Relaxed structures: Ru2PtGa3

The outermost plane of Ru on both faces of a (010) film of Ru2PtGa3 was replaced by Fe, Cu or Ir. The film has 12 atoms in its cell. They relaxed, at the in-plane lattice that an earlier step gave it.

A (010) film of Ru2PtGa3, about 13 Å thick ({110} on the underlying cubic axes), relaxed in PBEsol (Quantum ESPRESSO):
12
Lattice="3.0909 0 0 0 4.1844 0 0 0 23.7563" pbc="T T F"
Ga 1.545 2.092 6.418
Ru 0 0 6.71
Ga 1.545 0 8.685
Pt 0 2.092 8.748
Ru 0 0 10.752
Ga 1.545 2.092 10.911
Ga 1.545 0 12.845
Ru 0 2.092 13.004
Pt 0 0 15.008
Ga 1.545 2.092 15.071
Ru 0 2.092 17.046
Ga 1.545 0 17.338

A (010) film of Ru2PtGa3, about 13 Å thick ({110} on the underlying cubic axes), with Fe for the outermost Ru, spin-polarized, relaxed in PBEsol (Quantum ESPRESSO):
12
Lattice="3.0909 0 0 0 4.1844 0 0 0 23.929" pbc="T T F"
Ga 1.545 2.092 6.529
Fe 0 0 6.835
Ga 1.545 0 8.805
Pt 0 2.092 8.755
Ru 0 0 10.837
Ga 1.545 2.092 10.987
Ga 1.545 0 12.942
Ru 0 2.092 13.092
Ga 1.545 2.092 15.124
Pt 0 0 15.174
Fe 0 2.092 17.094
Ga 1.545 0 17.401

A (010) film of Ru2PtGa3, about 13 Å thick ({110} on the underlying cubic axes), with Cu for the outermost Ru, relaxed in PBEsol (Quantum ESPRESSO):
12
Lattice="3.0909 0 0 0 4.1844 0 0 0 23.929" pbc="T T F"
Ga 1.545 2.092 6.409
Cu 0 0 6.74
Pt 0 2.092 8.687
Ga 1.545 0 8.814
Ru 0 0 10.85
Ga 1.545 2.092 10.973
Ga 1.545 0 12.957
Ru 0 2.092 13.079
Ga 1.545 2.092 15.115
Pt 0 0 15.242
Cu 0 2.092 17.189
Ga 1.545 0 17.52

A (010) film of Ru2PtGa3, about 13 Å thick ({110} on the underlying cubic axes), with Ir for the outermost Ru, relaxed in PBEsol (Quantum ESPRESSO):
12
Lattice="3.0909 0 0 0 4.1844 0 0 0 23.929" pbc="T T F"
Ga 1.545 2.092 6.39
Ir 0 0 6.792
Ga 1.545 0 8.794
Pt 0 2.092 8.82
Ru 0 0 10.84
Ga 1.545 2.092 10.992
Ga 1.545 0 12.937
Ru 0 2.092 13.089
Pt 0 0 15.109
Ga 1.545 2.092 15.135
Ir 0 2.092 17.137
Ga 1.545 0 17.539
